Relaxed surfaces of SnPd3 (Pm-3m)

Miller indices refer to the conventional cell with roughly a = 4.0 Å. A slab's termination, or an adsorbate's site, needn't be the most stable one. Unless it was free, the lattice is the bulk crystal's, which may come from another functional.

A (111) slab (12 Pd and 4 Sn atoms), relaxed in RPBE:
16
Lattice="5.7625 0 0 2.8812 4.9905 0 0 0 21.3376" pbc="T T F"
Sn 0 0 7.166
Pd 2.881 0.002 7.185
Pd 1.442 2.494 7.185
Pd 4.32 2.494 7.185
Pd 1.443 0.833 9.51
Pd 4.319 0.833 9.51
Pd 2.881 3.324 9.51
Sn 5.762 3.327 9.464
Pd 5.762 1.667 11.828
Pd 4.325 4.157 11.828
Pd 7.2 4.157 11.828
Sn 2.881 1.663 11.873
Sn 0 0 14.171
Pd 4.324 2.496 14.153
Pd 7.201 2.496 14.153
Pd 5.762 4.988 14.153

A (111) slab with C added as an adsorbate (1 C, 12 Pd and 4 Sn atoms), relaxed in RPBE with the first 8 atoms held:
17
Lattice="5.7625 0 0 2.8812 4.9905 0 0 0 21.3376" pbc="T T F"
Sn 0 0 5.916
Pd 2.881 0.002 5.935
Pd 1.442 2.494 5.935
Pd 4.32 2.494 5.935
Sn 5.762 3.327 8.214
Pd 1.443 0.833 8.26
Pd 4.319 0.833 8.26
Pd 2.881 3.324 8.26
Sn 2.881 1.663 10.525
Pd 5.762 1.686 10.63
Pd 4.342 4.147 10.63
Pd 7.183 4.147 10.63
Sn 0 0 12.84
Pd 4.325 2.497 13.112
Pd 7.2 2.497 13.112
Pd 5.762 4.987 13.112
C 2.881 1.663 14.04

A (111) slab with C added as an adsorbate (1 C, 12 Pd and 4 Sn atoms), relaxed in RPBE with the first 8 atoms held:
17
Lattice="5.7625 0 0 2.8812 4.9905 0 0 0 21.3376" pbc="T T F"
Sn 0 0 5.916
Pd 2.881 0.002 5.935
Pd 1.442 2.494 5.935
Pd 4.32 2.494 5.935
Sn 5.762 3.327 8.214
Pd 1.443 0.833 8.26
Pd 4.319 0.833 8.26
Pd 2.881 3.324 8.26
Sn 2.881 1.664 10.564
Pd 5.762 1.683 10.608
Pd 4.339 4.148 10.608
Pd 7.186 4.148 10.608
Sn 0 0 12.841
Pd 4.345 2.508 13.122
Pd 7.18 2.508 13.122
Pd 5.762 4.963 13.122
C 5.762 3.327 14.143

A (111) slab with CH3 added as an adsorbate (1 C, 3 H, 12 Pd and 4 Sn atoms), relaxed in RPBE with the first 8 atoms held:
20
Lattice="5.7625 0 0 2.8812 4.9905 0 0 0 21.3376" pbc="T T F"
Sn 0 0 5.916
Pd 2.881 0.002 5.935
Pd 1.442 2.494 5.935
Pd 4.32 2.494 5.935
Sn 5.762 3.327 8.214
Pd 1.443 0.833 8.26
Pd 4.319 0.833 8.26
Pd 2.881 3.324 8.26
Sn 2.896 1.655 10.637
Pd 5.807 1.661 10.603
Pd 4.356 4.139 10.558
Pd 7.228 4.121 10.602
Pd 4.329 2.486 12.894
Sn 2.893 4.985 12.874
Pd 5.773 4.989 12.894
Pd 1.463 2.484 13.126
C 1.855 2.273 15.195
H 1.784 1.234 15.531
H 2.817 2.699 15.5
H 6.788 2.869 15.605

A (111) slab with CH3 added as an adsorbate (1 C, 3 H, 12 Pd and 4 Sn atoms), relaxed in RPBE with the first 8 atoms held:
20
Lattice="5.7625 0 0 2.8812 4.9905 0 0 0 21.3376" pbc="T T F"
Sn 0 0 5.916
Pd 2.881 0.002 5.935
Pd 1.442 2.494 5.935
Pd 4.32 2.494 5.935
Sn 5.762 3.327 8.214
Pd 1.443 0.833 8.26
Pd 4.319 0.833 8.26
Pd 2.881 3.324 8.26
Pd 5.781 1.684 10.572
Pd 4.349 4.164 10.572
Pd 7.191 4.151 10.605
Sn 2.88 1.663 10.656
Sn 8.631 4.983 12.838
Pd 4.351 2.512 12.89
Pd 2.889 0.055 13.001
Pd 1.492 2.475 13.001
C 2.547 1.47 14.867
H 2.53 0.439 15.267
H 1.645 1.972 15.267
H 3.433 1.982 15.258

A (111) slab with CH3 added as an adsorbate (1 C, 3 H, 12 Pd and 4 Sn atoms), relaxed in RPBE with the first 8 atoms held:
20
Lattice="5.7625 0 0 2.8812 4.9905 0 0 0 21.3376" pbc="T T F"
Sn 0 0 5.916
Pd 2.881 0.002 5.935
Pd 1.442 2.494 5.935
Pd 4.32 2.494 5.935
Sn 5.762 3.327 8.214
Pd 1.443 0.833 8.26
Pd 4.319 0.833 8.26
Pd 2.881 3.324 8.26
Pd 5.762 1.683 10.584
Pd 4.339 4.149 10.584
Pd 7.186 4.149 10.584
Sn 2.881 1.663 10.654
Sn 0 0 12.841
Pd 2.881 0.026 12.959
Pd 1.464 2.482 12.959
Pd 4.299 2.482 12.959
C 2.881 1.663 14.809
H 2.881 0.637 15.216
H 1.992 2.177 15.216
H 3.77 2.177 15.216
